Relaxed surfaces of TiO2 (C2/m)

Miller indices refer to the conventional cell with roughly a = 14.7 Å, b = 3.7 Å, c = 18.0 Å, beta = 97.2°. A slab's termination, or an adsorbate's site, needn't be the most stable one. Unless it was free, the lattice is the bulk crystal's, which may come from another functional.

A (111) slab with H2O added as an adsorbate (H2O85Ti42), relaxed in r2SCAN with the first 42 atoms held:
129
Lattice="7.6039 0 0 -1.2791 18.2908 0 0 0 24.4632" pbc="T T F"
O 0.952 2.45 6.141
O 6.577 12.882 6.087
O 1.798 10.305 6.288
O 4.458 7.709 6.352
O 2.497 18.115 6.36
O 5.211 15.56 6.501
O -0.322 5.093 6.59
O 1.693 13.134 6.692
O 3.657 2.69 6.752
O 6.485 0.271 6.921
Ti 2.136 3.574 6.942
O 4.507 10.669 6.899
Ti 0.161 13.995 6.893
O 2.308 5.505 7.029
O -0.353 8.102 6.962
O 0.276 15.922 6.977
Ti 2.762 11.641 7.11
Ti 4.725 1.195 7.17
Ti 5.501 8.981 7.176
Ti 6.182 16.898 7.246
Ti 0.606 6.478 7.329
Ti 5.801 12.009 7.514
O 1.276 0.014 7.63
Ti 0.18 1.589 7.57
O 6.152 2.648 7.634
O -0.713 10.445 7.581
O 4.174 13.082 7.555
Ti 0.958 9.501 7.684
Ti 1.644 17.298 7.735
Ti 3.657 6.86 7.761
O 2.012 7.887 7.758
O 2.763 15.765 7.942
O 4.803 5.35 7.961
Ti 4.291 14.92 8.011
Ti 6.318 4.485 8.081
O 1.326 3.073 8.506
O -0.653 13.487 8.453
O 2.069 11.01 8.625
O 4.057 0.563 8.683
O 4.876 8.32 8.689
O 5.561 16.318 8.812
O -0.036 5.909 8.892
O 5.509 11.753 9.55
O 7.503 1.317 9.612
O 0.675 9.311 9.75
O 3.4 6.714 9.838
O 1.356 17.167 9.791
O 6.531 4.002 10.046
O 4.451 14.443 9.987
Ti 1.052 2.712 10.433
Ti 6.683 13.128 10.375
O 3.442 9.68 10.624
Ti 1.75 10.763 10.605
Ti 3.727 0.339 10.654
O 2.474 1.73 10.697
Ti 4.533 8.076 10.687
O 0.504 12.181 10.679
O 4.172 17.576 10.697
O 6.231 7.14 10.809
Ti 5.322 16.039 10.811
O 1.433 4.526 10.894
Ti -0.222 5.639 10.884
O -0.635 14.941 10.869
O 5.071 1.685 11.14
Ti 4.749 11.014 11.069
O 3.088 12.117 11.052
Ti 6.75 0.62 11.15
O 5.88 9.508 11.15
O -0.974 17.373 11.208
O 4.052 4.456 11.298
Ti -0.034 8.554 11.285
O 1.937 14.862 11.306
Ti 0.735 16.324 11.309
Ti 2.79 5.832 11.368
O 1.065 6.962 11.357
Ti 3.397 13.937 11.523
Ti 5.49 3.49 11.601
O 5.582 12.629 11.913
O -0.098 2.276 11.952
O 1.099 9.932 12.137
O 3.831 7.329 12.22
O 1.871 17.685 12.165
O 4.54 15.352 12.349
O 6.642 4.907 12.409
O 4.5 10.706 13.066
O 6.608 0.285 13.164
O 1.839 1.144 13.311
O 2.508 5.566 13.343
O -0.39 8.329 13.277
O 0.235 16.238 13.312
O 5.243 3.16 13.533
O 3.238 13.523 13.457
Ti 5.693 12.165 13.875
Ti 0.253 1.691 13.981
O -0.419 11.263 14.03
O 2.468 8.739 14.207
Ti 0.799 9.798 14.201
Ti 1.329 17.956 14.158
Ti 3.546 7.132 14.28
O 5.886 14.022 14.341
O 3.121 16.654 14.312
O 0.404 3.506 14.431
Ti 6.395 4.704 14.434
O 5.256 6.228 14.354
Ti 4.21 15.139 14.38
Ti 3.844 10.13 14.62
Ti 4.481 18.042 14.649
Ti -0.349 15.357 14.712
Ti 6.617 7.653 14.791
O 3.999 0.713 14.865
Ti 1.868 4.885 14.865
O 2.122 11.118 14.912
O 0.067 5.987 15.03
O 4.844 8.553 15.014
Ti 2.37 13.037 14.978
O 0.817 13.905 14.994
Ti 4.591 2.629 15.121
O 5.539 16.42 15.08
O 1.154 0.461 15.313
O 2.978 3.472 15.306
O 4.663 11.622 15.346
O 6.328 1.315 15.421
O 0.036 8.941 15.621
O 2.752 6.298 15.674
O 3.402 14.289 15.82
O 0.828 16.524 15.788
O 5.636 3.911 15.892
H 1.629 16.045 16.047
H 0.809 0.036 16.104

A (111) slab with H2O added as an adsorbate (H2O85Ti42), relaxed in r2SCAN with the first 42 atoms held:
129
Lattice="7.6039 0 0 -1.2791 18.2908 0 0 0 24.4632" pbc="T T F"
O 0.952 2.45 6.141
O 6.577 12.882 6.087
O 1.798 10.305 6.288
O 4.458 7.709 6.352
O 2.497 18.115 6.36
O 5.211 15.56 6.501
O -0.322 5.093 6.59
O 1.693 13.134 6.692
O 3.657 2.69 6.752
O 6.485 0.271 6.921
Ti 2.136 3.574 6.942
O 4.507 10.669 6.899
Ti 0.161 13.995 6.893
O 2.308 5.505 7.029
O -0.353 8.102 6.962
O 0.276 15.922 6.977
Ti 2.762 11.641 7.11
Ti 4.725 1.195 7.17
Ti 5.501 8.981 7.176
Ti 6.182 16.898 7.246
Ti 0.606 6.478 7.329
Ti 5.801 12.009 7.514
O 1.276 0.014 7.63
Ti 0.18 1.589 7.57
O 6.152 2.648 7.634
O -0.713 10.445 7.581
O 4.174 13.082 7.555
Ti 0.958 9.501 7.684
Ti 1.644 17.298 7.735
Ti 3.657 6.86 7.761
O 2.012 7.887 7.758
O 2.763 15.765 7.942
O 4.803 5.35 7.961
Ti 4.291 14.92 8.011
Ti 6.318 4.485 8.081
O 1.326 3.073 8.506
O -0.653 13.487 8.453
O 2.069 11.01 8.625
O 4.057 0.563 8.683
O 4.876 8.32 8.689
O 5.561 16.318 8.812
O -0.036 5.909 8.892
O -0.085 1.309 9.609
O 5.523 11.747 9.557
O 3.4 6.714 9.831
O 0.667 9.31 9.775
O 1.347 17.198 9.795
O 6.52 3.999 10.042
O 4.452 14.435 9.981
Ti 1.072 2.708 10.425
Ti -0.904 13.117 10.378
O 3.457 9.688 10.624
Ti 1.752 10.741 10.603
Ti 3.719 0.326 10.662
O 2.496 1.765 10.741
Ti 4.546 8.093 10.684
O 0.526 12.179 10.681
O 4.149 17.56 10.694
O 6.228 7.139 10.83
O -0.637 14.946 10.846
Ti 5.31 16.01 10.813
O 1.427 4.528 10.885
Ti -0.229 5.643 10.873
Ti 6.733 0.596 11.127
O 5.086 1.693 11.097
Ti 4.757 11.037 11.088
O 3.103 12.117 11.058
O 5.882 9.505 11.184
O 1.94 14.886 11.209
O -0.991 17.359 11.244
O 4.03 4.457 11.333
Ti 0.714 16.318 11.308
Ti 2.769 5.859 11.353
O 1.059 6.96 11.362
Ti -0.037 8.564 11.35
Ti 3.366 13.941 11.523
Ti 5.464 3.492 11.581
O 5.624 12.627 11.918
O -0.034 2.214 11.963
O 1.13 9.919 12.146
O 3.816 7.348 12.208
O 1.798 17.764 12.18
O 4.54 15.319 12.342
O 6.64 4.883 12.388
O 6.465 0.282 13.118
O 4.53 10.754 13.087
O 2.479 5.612 13.327
O 0.37 16.076 13.275
O -0.359 8.344 13.355
O 3.1 13.588 13.448
O 5.341 3.083 13.524
Ti 0.065 1.777 13.926
Ti 5.798 12.152 13.895
O -0.276 11.313 14.005
O 1.518 0.819 14.068
O 2.496 8.753 14.227
Ti 0.839 9.77 14.219
Ti 1.48 17.675 14.233
O 5.287 6.244 14.269
Ti 3.591 7.16 14.251
O 5.89 14.003 14.337
O 3.15 16.62 14.307
O 0.421 3.564 14.405
Ti 6.407 4.72 14.389
Ti 4.257 15.048 14.389
Ti 3.895 10.18 14.652
Ti 4.515 18.016 14.662
Ti 1.859 4.943 14.84
Ti -0.293 15.459 14.794
O 4.09 0.707 14.918
Ti 6.631 7.666 14.941
O 0.094 5.983 15.032
O 4.851 8.551 15.025
O 2.207 11.153 14.957
Ti 2.287 13.078 15.009
O 5.54 16.398 15.045
Ti 4.556 2.626 15.101
O 2.991 3.469 15.203
O 0.766 13.962 15.222
O 6.549 1.267 15.394
O 4.872 11.521 15.397
O 0.663 16.816 15.61
O 2.826 6.292 15.669
O 0.075 8.985 15.675
O 3.484 14.18 15.816
O 5.612 3.945 15.868
H 5.827 5.92 16.923
O 5.942 6.885 16.963
H 5.063 7.235 17.152

A (111) slab with H2O added as an adsorbate (H2O85Ti42), relaxed in r2SCAN with the first 42 atoms held:
129
Lattice="7.6039 0 0 -1.2791 18.2908 0 0 0 24.4632" pbc="T T F"
O 0.952 2.45 6.141
O 6.577 12.882 6.087
O 1.798 10.305 6.288
O 4.458 7.709 6.352
O 2.497 18.115 6.36
O 5.211 15.56 6.501
O -0.322 5.093 6.59
O 1.693 13.134 6.692
O 3.657 2.69 6.752
O 6.485 0.271 6.921
Ti 2.136 3.574 6.942
O 4.507 10.669 6.899
Ti 0.161 13.995 6.893
O 2.308 5.505 7.029
O -0.353 8.102 6.962
O 0.276 15.922 6.977
Ti 2.762 11.641 7.11
Ti 4.725 1.195 7.17
Ti 5.501 8.981 7.176
Ti 6.182 16.898 7.246
Ti 0.606 6.478 7.329
Ti 5.801 12.009 7.514
O 1.276 0.014 7.63
Ti 0.18 1.589 7.57
O 6.152 2.648 7.634
O -0.713 10.445 7.581
O 4.174 13.082 7.555
Ti 0.958 9.501 7.684
Ti 1.644 17.298 7.735
Ti 3.657 6.86 7.761
O 2.012 7.887 7.758
O 2.763 15.765 7.942
O 4.803 5.35 7.961
Ti 4.291 14.92 8.011
Ti 6.318 4.485 8.081
O 1.326 3.073 8.506
O -0.653 13.487 8.453
O 2.069 11.01 8.625
O 4.057 0.563 8.683
O 4.876 8.32 8.689
O 5.561 16.318 8.812
O -0.036 5.909 8.892
O -0.09 1.316 9.613
O 5.52 11.748 9.554
O 0.676 9.313 9.746
O 3.407 6.703 9.839
O 1.345 17.201 9.787
O 4.455 14.433 9.979
O 6.5 4.007 10.066
Ti 1.068 2.711 10.432
Ti -0.91 13.119 10.375
O 3.459 9.684 10.624
Ti 1.764 10.761 10.602
Ti 3.722 0.336 10.658
O 2.493 1.765 10.741
Ti 4.545 8.085 10.687
O 0.524 12.181 10.678
O 4.151 17.565 10.694
O 6.23 7.137 10.817
O -0.64 14.946 10.842
Ti 5.309 16.017 10.809
O 1.42 4.524 10.896
Ti -0.248 5.618 10.885
Ti 6.733 0.607 11.129
O 5.084 1.695 11.118
Ti 4.764 11.024 11.084
O 3.104 12.114 11.058
O 5.887 9.504 11.16
O 1.94 14.884 11.193
O -0.993 17.361 11.242
O 1.061 6.958 11.338
Ti -0.023 8.553 11.283
Ti 0.712 16.316 11.293
O 4.017 4.452 11.393
Ti 2.764 5.863 11.364
Ti 3.365 13.944 11.517
Ti 5.454 3.491 11.652
O 5.621 12.622 11.914
O -0.032 2.223 11.976
O 1.133 9.912 12.128
O 3.823 7.339 12.218
O 1.801 17.754 12.168
O 4.536 15.318 12.338
O 6.626 4.899 12.416
O 6.483 0.296 13.116
O 4.542 10.742 13.086
O 2.433 5.641 13.345
O -0.363 8.345 13.277
O 0.376 16.069 13.26
O 3.087 13.584 13.441
O 5.336 3.074 13.593
Ti 5.807 12.149 13.885
O 1.545 0.849 14.04
Ti 0.071 1.77 13.951
O -0.254 11.326 13.986
O 2.503 8.761 14.22
Ti 0.865 9.795 14.199
Ti 1.487 17.672 14.2
O 5.254 6.245 14.326
Ti 3.568 7.156 14.277
O 5.893 13.99 14.324
O 3.14 16.593 14.315
Ti 4.256 15.031 14.381
O 0.373 3.565 14.463
Ti 6.342 4.683 14.452
Ti 4.516 17.996 14.631
Ti 3.915 10.176 14.658
O 4.108 0.706 14.819
Ti 6.626 7.682 14.79
Ti -0.291 15.464 14.784
Ti 1.779 4.999 14.857
O 4.865 8.548 15.025
O 2.212 11.147 14.956
Ti 2.278 13.078 15.004
O 5.538 16.373 15.022
O 0.045 6.012 15.062
Ti 4.427 2.629 15.198
O 2.906 3.497 15.247
O 0.764 13.97 15.231
O 4.891 11.516 15.393
O 6.65 1.131 15.457
O 0.057 8.966 15.613
O 0.65 16.835 15.587
O 2.761 6.317 15.684
O 3.487 14.157 15.813
O 5.554 3.957 15.897
H 5.641 1.514 17.015
O 4.754 1.874 17.227
H 4.935 2.666 17.749

A (111) slab with H2O added as an adsorbate (H2O85Ti42), relaxed in r2SCAN with the first 42 atoms held:
129
Lattice="7.6039 0 0 -1.2791 18.2908 0 0 0 24.4632" pbc="T T F"
O 0.952 2.45 6.141
O 6.577 12.882 6.087
O 1.798 10.305 6.288
O 4.458 7.709 6.352
O 2.497 18.115 6.36
O 5.211 15.56 6.501
O -0.322 5.093 6.59
O 1.693 13.134 6.692
O 3.657 2.69 6.752
O 6.485 0.271 6.921
Ti 2.136 3.574 6.942
O 4.507 10.669 6.899
Ti 0.161 13.995 6.893
O 2.308 5.505 7.029
O -0.353 8.102 6.962
O 0.276 15.922 6.977
Ti 2.762 11.641 7.11
Ti 4.725 1.195 7.17
Ti 5.501 8.981 7.176
Ti 6.182 16.898 7.246
Ti 0.606 6.478 7.329
Ti 5.801 12.009 7.514
O 1.276 0.014 7.63
Ti 0.18 1.589 7.57
O 6.152 2.648 7.634
O -0.713 10.445 7.581
O 4.174 13.082 7.555
Ti 0.958 9.501 7.684
Ti 1.644 17.298 7.735
Ti 3.657 6.86 7.761
O 2.012 7.887 7.758
O 2.763 15.765 7.942
O 4.803 5.35 7.961
Ti 4.291 14.92 8.011
Ti 6.318 4.485 8.081
O 1.326 3.073 8.506
O -0.653 13.487 8.453
O 2.069 11.01 8.625
O 4.057 0.563 8.683
O 4.876 8.32 8.689
O 5.561 16.318 8.812
O -0.036 5.909 8.892
O 5.507 11.745 9.544
O -0.072 1.31 9.656
O 3.364 6.731 9.83
O 0.662 9.314 9.75
O 1.375 17.18 9.786
O 4.513 14.418 9.973
O 6.47 4.015 10.051
Ti 1.096 2.687 10.441
Ti 6.673 13.132 10.363
O 3.42 9.674 10.624
Ti 1.727 10.759 10.605
Ti 3.773 0.338 10.658
O 2.547 1.768 10.731
Ti 4.512 8.07 10.68
O 0.492 12.183 10.672
O 4.206 17.579 10.724
O 6.198 7.132 10.805
O -0.58 14.949 10.825
Ti 5.371 16.053 10.799
O 1.371 4.527 10.908
Ti -0.279 5.61 10.883
O 3.079 12.114 11.041
O 5.86 9.502 11.135
Ti 4.729 11.007 11.059
Ti 6.785 0.623 11.232
O 5.124 1.692 11.152
O 3.946 4.463 11.249
O 2.023 14.871 11.246
O 1.024 6.961 11.339
Ti -0.067 8.557 11.285
Ti 0.781 16.291 11.29
O -0.946 17.359 11.298
Ti 2.709 5.882 11.36
Ti 3.458 13.916 11.511
Ti 5.371 3.531 11.586
O 5.567 12.632 11.898
O 0.059 2.21 12.007
O 1.055 9.938 12.138
O 3.801 7.321 12.215
O 1.864 17.749 12.152
O 4.627 15.319 12.317
O 6.545 4.895 12.409
O 4.471 10.699 13.045
O 6.574 0.359 13.252
O 2.399 5.625 13.34
O -0.442 8.314 13.264
O 0.516 16.053 13.271
O 5.054 3.202 13.498
O 3.347 13.516 13.461
Ti 5.665 12.211 13.859
O 1.802 0.877 14.031
Ti 0.252 1.702 13.985
O -0.499 11.237 14.05
O 2.431 8.758 14.173
Ti 0.76 9.824 14.206
O 3.323 16.686 14.222
Ti 1.652 17.637 14.189
Ti 3.489 7.142 14.279
O 6.056 13.994 14.312
Ti 4.437 15.143 14.322
O 0.274 3.571 14.401
Ti 6.256 4.631 14.439
O 5.16 6.207 14.4
Ti 3.783 10.146 14.583
Ti 6.547 7.669 14.782
Ti -0.089 15.386 14.785
Ti 1.679 5.009 14.855
O 2.077 11.131 14.875
Ti 4.703 18.056 14.908
O 4.256 0.751 15.033
O 4.793 8.574 15.006
Ti 2.594 13.05 15.047
O 5.741 16.372 15.012
Ti 4.266 2.671 15.058
O -0.061 5.978 15.058
O 1.03 13.916 15.168
O 2.729 3.523 15.316
O 4.511 11.728 15.307
O 7.012 1.095 15.547
O -0.004 8.928 15.611
O 0.873 16.772 15.594
O 2.637 6.359 15.673
O 3.655 14.369 15.804
O 5.478 3.745 15.867
H 3.964 16.303 16.904
O 3.984 17.274 16.917
H 3.063 17.532 17.042

A (111) slab with NH3 added as an adsorbate (H3NO84Ti42), relaxed in r2SCAN with the first 42 atoms held:
130
Lattice="7.6039 0 0 -1.2791 18.2908 0 0 0 24.4632" pbc="T T F"
O 0.952 2.45 6.141
O 6.577 12.882 6.087
O 1.798 10.305 6.288
O 4.458 7.709 6.352
O 2.497 18.115 6.36
O 5.211 15.56 6.501
O -0.322 5.093 6.59
O 1.693 13.134 6.692
O 3.657 2.69 6.752
O 6.485 0.271 6.921
Ti 2.136 3.574 6.942
O 4.507 10.669 6.899
Ti 0.161 13.995 6.893
O 2.308 5.505 7.029
O -0.353 8.102 6.962
O 0.276 15.922 6.977
Ti 2.762 11.641 7.11
Ti 4.725 1.195 7.17
Ti 5.501 8.981 7.176
Ti 6.182 16.898 7.246
Ti 0.606 6.478 7.329
Ti 5.801 12.009 7.514
O 1.276 0.014 7.63
Ti 0.18 1.589 7.57
O 6.152 2.648 7.634
O -0.713 10.445 7.581
O 4.174 13.082 7.555
Ti 0.958 9.501 7.684
Ti 1.644 17.298 7.735
Ti 3.657 6.86 7.761
O 2.012 7.887 7.758
O 2.763 15.765 7.942
O 4.803 5.35 7.961
Ti 4.291 14.92 8.011
Ti 6.318 4.485 8.081
O 1.326 3.073 8.506
O -0.653 13.487 8.453
O 2.069 11.01 8.625
O 4.057 0.563 8.683
O 4.876 8.32 8.689
O 5.561 16.318 8.812
O -0.036 5.909 8.892
O -0.085 1.31 9.609
O 5.523 11.746 9.554
O 3.394 6.717 9.832
O 0.666 9.311 9.772
O 1.346 17.197 9.792
O 6.513 4.002 10.046
O 4.456 14.433 9.98
Ti 1.072 2.706 10.428
Ti -0.904 13.117 10.376
O 3.454 9.684 10.624
Ti 1.748 10.738 10.6
Ti 3.722 0.326 10.661
O 2.496 1.761 10.745
Ti 4.543 8.092 10.685
O 0.525 12.179 10.681
O 4.152 17.559 10.693
O 6.224 7.137 10.827
O -0.636 14.945 10.847
Ti 5.312 16.012 10.813
O 1.417 4.526 10.892
Ti -0.241 5.636 10.879
O 3.103 12.116 11.049
Ti 6.735 0.598 11.127
O 5.087 1.692 11.099
Ti 4.754 11.036 11.081
O 5.879 9.504 11.18
O 1.942 14.883 11.201
O -0.988 17.358 11.246
O 4.015 4.455 11.318
Ti 2.76 5.861 11.35
Ti 0.717 16.316 11.302
O 1.054 6.957 11.358
Ti -0.042 8.561 11.35
Ti 3.367 13.938 11.517
Ti 5.448 3.495 11.583
O 5.622 12.623 11.915
O -0.031 2.212 11.965
O 1.13 9.918 12.143
O 3.819 7.338 12.212
O 1.81 17.752 12.177
O 4.54 15.316 12.342
O 6.618 4.886 12.4
O 6.477 0.284 13.118
O 4.519 10.756 13.077
O 2.468 5.613 13.325
O -0.36 8.344 13.341
O 0.383 16.071 13.275
O 3.097 13.584 13.442
O 5.287 3.096 13.523
Ti 0.096 1.749 13.928
Ti 5.792 12.145 13.89
O -0.283 11.309 14.001
O 1.569 0.823 14.051
O 2.482 8.747 14.225
Ti 0.821 9.758 14.21
Ti 1.496 17.651 14.228
O 5.262 6.224 14.331
Ti 3.566 7.155 14.255
O 5.892 13.992 14.334
O 3.156 16.612 14.318
O 0.393 3.553 14.404
Ti 6.376 4.681 14.409
Ti 4.26 15.04 14.384
Ti 3.881 10.179 14.637
Ti 4.54 18.013 14.669
Ti 1.818 4.954 14.831
Ti -0.29 15.451 14.791
O 4.119 0.703 14.935
Ti 6.598 7.651 14.929
O 0.073 5.966 15.028
O 4.838 8.549 14.996
O 2.199 11.15 14.954
Ti 2.287 13.072 15.003
O 5.549 16.381 15.04
Ti 4.487 2.623 15.092
O 2.937 3.472 15.222
O 0.766 13.955 15.228
O 6.638 1.203 15.407
O 4.866 11.507 15.394
O 0.664 16.81 15.608
O 2.776 6.299 15.669
O 0.063 8.977 15.667
O 3.488 14.167 15.813
O 5.592 3.873 15.877
H 5.636 6.126 17.076
N 6.085 7.039 17.062
H 5.459 7.702 17.504
H 6.929 6.983 17.621

A (111) slab with NH3 added as an adsorbate (H3NO84Ti42), relaxed in r2SCAN with the first 42 atoms held:
130
Lattice="7.6039 0 0 -1.2791 18.2908 0 0 0 24.4632" pbc="T T F"
O 0.952 2.45 6.141
O 6.577 12.882 6.087
O 1.798 10.305 6.288
O 4.458 7.709 6.352
O 2.497 18.115 6.36
O 5.211 15.56 6.501
O -0.322 5.093 6.59
O 1.693 13.134 6.692
O 3.657 2.69 6.752
O 6.485 0.271 6.921
Ti 2.136 3.574 6.942
O 4.507 10.669 6.899
Ti 0.161 13.995 6.893
O 2.308 5.505 7.029
O -0.353 8.102 6.962
O 0.276 15.922 6.977
Ti 2.762 11.641 7.11
Ti 4.725 1.195 7.17
Ti 5.501 8.981 7.176
Ti 6.182 16.898 7.246
Ti 0.606 6.478 7.329
Ti 5.801 12.009 7.514
O 1.276 0.014 7.63
Ti 0.18 1.589 7.57
O 6.152 2.648 7.634
O -0.713 10.445 7.581
O 4.174 13.082 7.555
Ti 0.958 9.501 7.684
Ti 1.644 17.298 7.735
Ti 3.657 6.86 7.761
O 2.012 7.887 7.758
O 2.763 15.765 7.942
O 4.803 5.35 7.961
Ti 4.291 14.92 8.011
Ti 6.318 4.485 8.081
O 1.326 3.073 8.506
O -0.653 13.487 8.453
O 2.069 11.01 8.625
O 4.057 0.563 8.683
O 4.876 8.32 8.689
O 5.561 16.318 8.812
O -0.036 5.909 8.892
O 5.503 11.744 9.542
O -0.066 1.31 9.655
O 0.66 9.313 9.748
O 3.362 6.732 9.828
O 1.377 17.181 9.788
O 6.466 4.017 10.047
O 4.518 14.415 9.976
Ti 1.1 2.682 10.44
Ti 6.668 13.132 10.362
O 3.416 9.672 10.623
Ti 1.723 10.759 10.604
Ti 3.774 0.334 10.66
O 2.551 1.763 10.736
Ti 4.51 8.068 10.679
O 0.485 12.179 10.673
O 4.211 17.579 10.721
O 6.196 7.13 10.803
O -0.584 14.945 10.834
Ti 5.37 16.051 10.802
O 1.368 4.527 10.905
Ti -0.281 5.609 10.881
O 3.075 12.112 11.041
O 5.127 1.691 11.148
O 5.857 9.501 11.133
Ti 4.725 11.005 11.054
Ti 6.787 0.621 11.234
O 3.939 4.46 11.234
O 2.02 14.866 11.229
O 1.022 6.96 11.337
Ti -0.071 8.555 11.281
Ti 0.782 16.289 11.29
O -0.942 17.355 11.297
Ti 2.704 5.879 11.356
Ti 3.454 13.915 11.51
Ti 5.365 3.53 11.574
O 5.56 12.629 11.899
O 0.065 2.214 12.003
O 1.051 9.934 12.137
O 3.8 7.317 12.215
O 1.876 17.737 12.159
O 4.611 15.327 12.324
O 6.54 4.891 12.407
O 4.468 10.692 13.041
O 6.584 0.364 13.238
O 2.398 5.617 13.336
O -0.448 8.309 13.261
O 0.536 16.04 13.268
O 5.034 3.213 13.486
O 3.332 13.517 13.458
Ti 5.662 12.197 13.854
O 1.81 0.877 14.026
Ti 0.255 1.698 13.977
O -0.501 11.227 14.049
O 2.426 8.749 14.169
Ti 0.755 9.812 14.2
Ti 1.64 17.63 14.198
Ti 3.483 7.135 14.274
O 6.048 13.981 14.312
Ti 4.432 15.128 14.333
O 3.318 16.682 14.284
O 0.266 3.568 14.398
Ti 6.249 4.624 14.43
O 5.154 6.199 14.403
Ti 3.778 10.136 14.577
Ti 6.54 7.663 14.779
Ti -0.093 15.373 14.774
Ti 1.67 5.007 14.851
O 2.073 11.119 14.873
Ti 4.695 18.053 14.903
O 4.257 0.759 15.014
Ti 4.249 2.672 15.04
O 4.788 8.567 15.005
Ti 2.585 13.037 15.042
O 5.749 16.362 14.984
O -0.069 5.971 15.057
O 1.022 13.906 15.181
O 2.713 3.522 15.33
O 4.508 11.715 15.303
O 7.023 1.092 15.543
O -0.01 8.918 15.61
O 0.839 16.772 15.593
O 2.629 6.356 15.67
O 3.658 14.334 15.806
O 5.469 3.726 15.859
H 3.897 16.431 17.027
N 4.208 17.4 17.03
H 3.478 17.958 17.457
H 5.035 17.465 17.611

A (111) slab with NH3 added as an adsorbate (H3NO84Ti42), relaxed in r2SCAN with the first 42 atoms held:
130
Lattice="7.6039 0 0 -1.2791 18.2908 0 0 0 24.4632" pbc="T T F"
O 0.952 2.45 6.141
O 6.577 12.882 6.087
O 1.798 10.305 6.288
O 4.458 7.709 6.352
O 2.497 18.115 6.36
O 5.211 15.56 6.501
O -0.322 5.093 6.59
O 1.693 13.134 6.692
O 3.657 2.69 6.752
O 6.485 0.271 6.921
Ti 2.136 3.574 6.942
O 4.507 10.669 6.899
Ti 0.161 13.995 6.893
O 2.308 5.505 7.029
O -0.353 8.102 6.962
O 0.276 15.922 6.977
Ti 2.762 11.641 7.11
Ti 4.725 1.195 7.17
Ti 5.501 8.981 7.176
Ti 6.182 16.898 7.246
Ti 0.606 6.478 7.329
Ti 5.801 12.009 7.514
O 1.276 0.014 7.63
Ti 0.18 1.589 7.57
O 6.152 2.648 7.634
O -0.713 10.445 7.581
O 4.174 13.082 7.555
Ti 0.958 9.501 7.684
Ti 1.644 17.298 7.735
Ti 3.657 6.86 7.761
O 2.012 7.887 7.758
O 2.763 15.765 7.942
O 4.803 5.35 7.961
Ti 4.291 14.92 8.011
Ti 6.318 4.485 8.081
O 1.326 3.073 8.506
O -0.653 13.487 8.453
O 2.069 11.01 8.625
O 4.057 0.563 8.683
O 4.876 8.32 8.689
O 5.561 16.318 8.812
O -0.036 5.909 8.892
O 7.511 1.311 9.61
O 5.524 11.742 9.561
O 3.406 6.704 9.834
O 0.665 9.32 9.789
O 1.335 17.201 9.79
O 6.538 3.994 10.044
O 4.436 14.441 9.978
Ti 1.065 2.716 10.424
Ti -0.898 13.101 10.378
O 3.456 9.68 10.624
Ti 1.716 10.684 10.58
Ti 3.703 0.322 10.66
O 2.484 1.765 10.741
Ti 4.546 8.108 10.689
O 0.525 12.173 10.684
O 4.136 17.562 10.692
Ti -0.198 5.683 10.845
Ti 5.293 15.998 10.814
O 1.449 4.527 10.874
O 6.226 7.126 10.855
O -0.656 14.946 10.85
O 3.109 12.121 11.045
Ti 6.727 0.583 11.12
O 5.075 1.696 11.105
Ti 4.74 11.052 11.094
O 5.87 9.501 11.194
O 1.917 14.883 11.185
O -1.005 17.359 11.245
Ti 0.698 16.305 11.295
O 4.065 4.454 11.355
Ti 2.792 5.853 11.354
O 1.072 6.955 11.378
Ti -0.071 8.558 11.493
Ti 3.34 13.926 11.508
Ti 5.493 3.475 11.57
O 5.626 12.623 11.922
O -0.049 2.216 11.968
O 3.817 7.343 12.217
O 1.164 9.927 12.162
O 1.772 17.763 12.175
O 4.516 15.317 12.341
O 6.69 4.884 12.391
O 6.433 0.269 13.116
O 4.525 10.762 13.101
O 2.501 5.582 13.332
O 0.351 16.072 13.273
O -0.344 8.391 13.363
O 3.043 13.61 13.435
O 5.404 3.084 13.546
Ti 0.016 1.8 13.926
Ti 5.811 12.137 13.898
O -0.248 11.341 13.995
O 1.441 0.8 14.082
O 2.501 8.74 14.247
Ti 0.807 9.733 14.2
Ti 1.411 17.654 14.207
Ti 6.486 4.838 14.286
O 5.278 6.213 14.291
Ti 3.575 7.172 14.258
O 5.852 14.004 14.337
O 3.111 16.625 14.319
O 0.442 3.546 14.443
Ti 4.218 15.031 14.378
Ti 4.474 17.993 14.642
Ti 3.892 10.197 14.673
O 4.031 0.722 14.848
Ti 1.896 4.92 14.846
Ti -0.334 15.445 14.79
O 0.145 5.991 14.994
O 4.837 8.536 15.049
O 2.234 11.171 14.969
Ti 2.237 13.075 14.993
O 5.502 16.399 15.038
Ti 4.586 2.542 15.062
O 3.076 3.454 15.235
O 0.713 13.966 15.24
Ti 6.546 7.66 15.252
O 6.431 1.309 15.388
O 4.925 11.485 15.415
O 0.616 16.813 15.603
O 2.829 6.266 15.679
O 0.096 9.031 15.699
O 3.448 14.156 15.804
O 5.669 3.972 15.952
H 5.265 4.69 16.466
N 6.098 7.004 17.003
H 5.309 7.37 17.521
H 6.802 6.661 17.645
